Relaxed structures: Fd-3m HfW2(110) on Fm-3m CoSi2(110)

1 cell of HfW2(110) on 2 of CoSi2(110), with [1-10] along [001]; the film is strained by −0.7% and −0.7% in the plane and +0.5% along its normal. The learned potential PET-MAD placed the film on the substrate, for up to three pairs of terminations. DFT then relaxed up to 6 Å on each side of the interface, with the rest of the substrate held and the rest of the film rigid, and the same atoms of each slab alone.

The interface (14 Co, 10 Hf, 28 Si and 20 W atoms), relaxed in r2SCAN+rVV10:
72
Lattice="0 5.3079 0 -7.5065 0 0 0 0 38.4" pbc="T T F"
Co -3.758 0.003 6.592
Co -0.004 0.003 6.592
Si -5.633 1.279 6.661
Si -1.879 1.279 6.661
Si -5.633 4.032 6.656
Si -1.88 4.032 6.656
Si -3.753 1.322 8.435
Si 0 1.322 8.435
Si -3.753 3.993 8.435
Si 0 3.993 8.435
Co -5.631 2.656 8.462
Co -1.877 2.656 8.462
Co -3.755 0.001 10.303
Co -0.002 0.001 10.303
Si -5.63 1.327 10.336
Si -1.877 1.327 10.336
Si -5.63 3.986 10.337
Si -1.877 3.986 10.337
Si -3.753 1.327 12.186
Si 0 1.327 12.186
Co -5.63 2.654 12.186
Co -1.877 2.654 12.186
Si -3.753 3.981 12.186
Si 0 3.981 12.186
Si -5.616 1.331 14.04
Si -5.615 3.977 14.04
Co -3.746 0 14.073
Co -0.008 0 14.108
Si -1.895 1.344 14.054
Si -1.895 3.964 14.054
Si -3.759 1.312 15.914
Si -0.018 1.351 15.867
Si -3.759 3.995 15.914
Si -0.018 3.956 15.868
Co -5.658 2.654 15.973
Co -1.886 2.654 16.049
Si -5.758 1.237 17.676
Si -5.758 4.07 17.676
Si -1.688 1.205 17.805
Si -1.688 4.102 17.805
Co -3.817 5.307 17.805
W -3.58 2.653 18.49
Co -7.458 5.307 18.725
W -5.394 1.321 20.11
Hf -0.667 2.652 20.086
W -5.394 3.984 20.11
Hf -2.595 5.306 20.155
W -3.469 2.652 21.34
W -7.267 5.306 21.376
W -1.62 1.331 22.718
Hf -6.313 2.652 22.745
W -1.62 3.973 22.718
Hf -4.443 5.306 22.745
W -3.495 2.652 24.08
W -7.251 5.306 24.094
W -5.373 1.324 25.432
Hf -0.681 2.652 25.432
W -5.372 3.978 25.431
Hf -2.558 5.306 25.433
W -3.491 2.651 26.765
W -7.242 5.305 26.768
W -1.591 1.312 28.108
W -1.592 3.989 28.11
Hf -4.466 5.305 28.131
Hf -6.308 2.651 28.15
W -3.487 2.651 29.409
W -7.233 5.305 29.57
Hf -0.735 2.654 30.686
Hf -2.627 5.305 30.695
W -5.391 1.307 30.809
W -5.387 3.995 30.814
W -3.431 2.651 31.878

The strained slab of Fd-3m HfW2(110) alone (10 Hf and 20 W atoms), relaxed in r2SCAN+rVV10:
30
Lattice="0 5.3079 0 -7.5065 0 0 0 0 25.92" pbc="T T F"
W -3.45 2.644 6.464
W -5.385 1.303 7.572
W -5.384 3.986 7.572
Hf -0.731 2.644 7.662
Hf -2.628 5.298 7.687
W -7.214 5.298 8.844
W -3.511 2.644 8.962
Hf -6.315 2.644 10.244
W -1.611 1.313 10.269
W -1.611 3.976 10.269
Hf -4.454 5.298 10.264
W -3.498 2.644 11.628
W -7.238 5.298 11.606
W -5.369 1.317 12.961
Hf -0.677 2.645 12.961
W -5.368 3.971 12.96
Hf -2.554 5.299 12.961
W -3.487 2.644 14.294
W -7.238 5.297 14.297
W -1.587 1.304 15.636
W -1.588 3.982 15.639
Hf -6.304 2.643 15.679
Hf -4.462 5.298 15.66
W -3.483 2.644 16.938
W -7.229 5.298 17.099
Hf -0.731 2.647 18.215
Hf -2.623 5.298 18.223
W -5.387 1.3 18.337
W -5.383 3.988 18.343
W -3.427 2.643 19.407

The interface (14 Co, 10 Hf, 28 Si and 20 W atoms), relaxed in r2SCAN+rVV10:
72
Lattice="0 5.3079 0 -7.5065 0 0 0 0 38.4" pbc="T T F"
Co -3.758 0.003 6.97
Co -0.004 0.003 6.97
Si -5.633 1.279 7.039
Si -1.879 1.279 7.039
Si -5.633 4.032 7.034
Si -1.88 4.032 7.034
Si -3.753 1.322 8.813
Si 0 1.322 8.813
Co -5.631 2.656 8.839
Co -1.877 2.656 8.839
Si -3.753 3.993 8.813
Si 0 3.993 8.813
Co -3.755 0.001 10.681
Co -0.002 0.001 10.681
Si -5.63 1.327 10.713
Si -1.877 1.327 10.713
Si -5.63 3.986 10.715
Si -1.877 3.986 10.715
Si -3.753 1.327 12.564
Si 0 1.327 12.564
Co -5.63 2.654 12.564
Co -1.877 2.654 12.564
Si -3.753 3.981 12.564
Si 0 3.981 12.564
Si -1.903 1.36 14.427
Si -5.543 3.967 14.428
Si -1.915 3.988 14.398
Co -3.738 0.017 14.477
Si -5.585 1.34 14.456
Co -0.003 5.304 14.48
Si -7.347 3.752 16.013
Si -7.458 1.454 16.139
Co -1.854 2.747 16.34
Si -3.759 1.279 16.369
Si -3.804 4.042 16.381
Co -5.55 2.609 16.522
Co -0.48 5.147 17.418
Si -2.123 1.361 18.208
Si -6.077 1.187 18.314
Si -2.197 3.887 18.285
Si -6.069 4.054 18.319
Co -4.003 5.306 18.417
W -4.309 2.636 19.337
W -0.454 5.291 19.694
W -2.494 1.321 20.801
Hf -7.148 2.64 20.843
W -2.495 3.974 20.833
Hf -5.279 5.291 20.846
W -4.378 2.639 22.116
W -0.61 5.3 22.23
W -6.227 1.319 23.521
Hf -1.558 2.643 23.518
W -6.226 3.965 23.521
Hf -3.442 5.298 23.506
W -4.365 2.643 24.868
W -0.611 5.296 24.868
W -2.487 1.315 26.21
Hf -7.179 2.643 26.212
W -2.488 3.969 26.211
Hf -5.302 5.297 26.211
W -4.368 2.642 27.539
W -0.604 5.297 27.537
W -6.239 1.316 28.907
Hf -1.577 2.642 28.907
W -6.238 3.97 28.906
Hf -3.394 5.296 28.907
W -4.363 2.643 30.313
W -0.601 5.297 30.306
Hf -7.23 2.644 31.399
Hf -5.243 5.298 31.4
W -2.482 1.314 31.49
W -2.483 3.972 31.489

The strained slab of Fd-3m HfW2(110) alone (10 Hf and 20 W atoms), relaxed in r2SCAN+rVV10:
30
Lattice="0 5.3079 0 -7.5065 0 0 0 0 25.6" pbc="T T F"
W -4.493 2.635 6.893
W -0.434 5.29 6.893
W -2.463 1.309 7.97
W -2.464 3.963 7.969
Hf -7.157 2.637 8.113
Hf -5.277 5.29 8.112
W -4.341 2.636 9.371
W -0.587 5.291 9.371
Hf -1.531 2.637 10.716
Hf -3.397 5.291 10.716
W -6.217 1.31 10.758
W -6.217 3.964 10.758
W -4.341 2.637 12.079
W -0.587 5.29 12.078
W -2.463 1.31 13.421
Hf -7.155 2.637 13.422
W -2.464 3.963 13.422
Hf -5.278 5.291 13.421
W -4.344 2.636 14.749
W -0.58 5.291 14.747
W -6.215 1.31 16.117
Hf -1.554 2.637 16.117
W -6.215 3.964 16.116
Hf -3.371 5.29 16.118
W -4.339 2.637 17.523
W -0.577 5.291 17.517
Hf -7.206 2.638 18.609
Hf -5.219 5.293 18.611
W -2.458 1.308 18.701
W -2.459 3.966 18.699

The interface (14 Co, 10 Hf, 28 Si and 20 W atoms), relaxed in r2SCAN+rVV10:
72
Lattice="0 5.3079 0 -7.5065 0 0 0 0 38.4" pbc="T T F"
Co -3.758 0.003 6.6
Co -0.004 0.003 6.6
Si -5.633 1.279 6.669
Si -1.879 1.279 6.669
Si -5.633 4.032 6.663
Si -1.88 4.032 6.663
Si -3.753 1.322 8.443
Si 0 1.322 8.443
Si -3.753 3.993 8.443
Si 0 3.993 8.443
Co -5.631 2.656 8.469
Co -1.877 2.656 8.469
Co -3.755 0.001 10.31
Co -0.002 0.001 10.31
Si -5.63 1.327 10.343
Si -1.877 1.327 10.343
Si -5.63 3.986 10.345
Si -1.877 3.986 10.345
Si -3.753 1.327 12.194
Si 0 1.327 12.194
Co -5.63 2.654 12.194
Co -1.877 2.654 12.194
Si -3.753 3.981 12.194
Si 0 3.981 12.194
Si -5.654 1.329 14.072
Si -1.906 1.309 14.055
Si -5.654 3.974 14.075
Si -1.906 3.994 14.057
Co -3.789 5.306 14.085
Co -0.021 5.306 14.063
Si -0.039 1.307 15.926
Co -1.944 2.649 15.91
Si -0.04 3.99 15.923
Si -3.81 1.282 15.973
Co -5.673 2.648 15.985
Si -3.81 4.017 15.97
Si -1.917 1.305 17.694
Si -1.921 3.998 17.691
Si -5.688 1.381 17.832
Si -5.685 3.912 17.826
Co -0.006 5.299 17.855
Co -3.776 5.304 18.039
Hf -3.621 2.634 19.798
W -0.802 1.283 19.966
W -0.804 3.973 19.959
Hf -5.563 5.29 20.079
W -6.423 2.632 21.15
W -2.702 5.284 21.145
W -4.563 1.311 22.53
Hf -1.765 2.631 22.521
W -4.564 3.951 22.53
Hf -7.413 5.283 22.562
W -6.451 2.63 23.875
W -2.697 5.284 23.878
W -0.823 1.302 25.234
Hf -3.637 2.63 25.234
W -0.822 3.957 25.233
Hf -5.514 5.285 25.235
W -6.453 2.63 26.578
W -2.699 5.283 26.578
W -4.575 1.302 27.896
W -4.575 3.956 27.896
Hf -1.757 2.63 27.956
Hf -7.393 5.285 27.957
W -6.445 2.631 29.281
W -2.704 5.283 29.278
Hf -3.618 2.631 30.54
Hf -5.531 5.287 30.543
W -0.824 1.298 30.703
W -0.818 3.95 30.699
W -6.259 2.629 31.757
W -2.883 5.277 31.755

The strained slab of Fd-3m HfW2(110) alone (10 Hf and 20 W atoms), relaxed in r2SCAN+rVV10:
30
Lattice="0 5.3079 0 -7.5065 0 0 0 0 25.6" pbc="T T F"
W -1.284 1.128 6.885
W -1.282 3.782 6.884
Hf -4.026 2.455 6.963
Hf -6.047 5.109 6.963
W -6.929 2.455 8.113
W -3.144 5.109 8.113
W -5.036 1.129 9.476
Hf -2.194 2.455 9.475
W -5.036 3.782 9.476
Hf -0.372 5.109 9.475
W -6.91 2.455 10.843
W -3.162 5.109 10.842
W -1.284 1.128 12.179
Hf -4.098 2.456 12.179
W -1.282 3.782 12.178
Hf -5.974 5.11 12.18
W -6.914 2.456 13.523
W -3.16 5.109 13.522
W -5.036 1.128 14.841
W -5.036 3.781 14.841
Hf -2.218 2.455 14.901
Hf -0.347 5.11 14.902
W -6.906 2.456 16.226
W -3.165 5.109 16.223
Hf -4.079 2.457 17.485
Hf -5.992 5.113 17.488
W -1.285 1.124 17.648
W -1.279 3.776 17.644
W -6.72 2.454 18.701
W -3.344 5.103 18.699
